Relaxed crystal structures

MnPtGa (F-43m), relaxed in r2SCAN:
{"group": "F-43m", "cell": {"a": 5.964}, "sites": [["Mn", "4a", 0, 0, 0], ["Ga", "4b", 0.5, 0.5, 0.5], ["Pt", "4c", 0.25, 0.25, 0.25]]}

MnPtGe (F-43m), relaxed in r2SCAN:
{"group": "F-43m", "cell": {"a": 5.94}, "sites": [["Mn", "4a", 0, 0, 0], ["Ge", "4b", 0.5, 0.5, 0.5], ["Pt", "4c", 0.25, 0.25, 0.25]]}

MnPtGe (Pnma), relaxed in r2SCAN:
{"group": "Pnma", "cell": {"a": 6.355, "b": 3.871, "c": 7.89}, "sites": [["Mn", "4c", -0.0314, 0.25, 0.1655], ["Pt", "4c", 0.224, 0.25, 0.637], ["Ge", "4c", 0.3307, 0.25, 0.9385]]}

MnPtSi (F-43m), relaxed in r2SCAN:
{"group": "F-43m", "cell": {"a": 5.826}, "sites": [["Mn", "4a", 0, 0, 0], ["Si", "4b", 0.5, 0.5, 0.5], ["Pt", "4c", 0.25, 0.25, 0.25]]}

MnPtAs (F-43m), relaxed in r2SCAN:
{"group": "F-43m", "cell": {"a": 5.99}, "sites": [["Mn", "4a", 0, 0, 0], ["As", "4b", 0.5, 0.5, 0.5], ["Pt", "4c", 0.25, 0.25, 0.25]]}
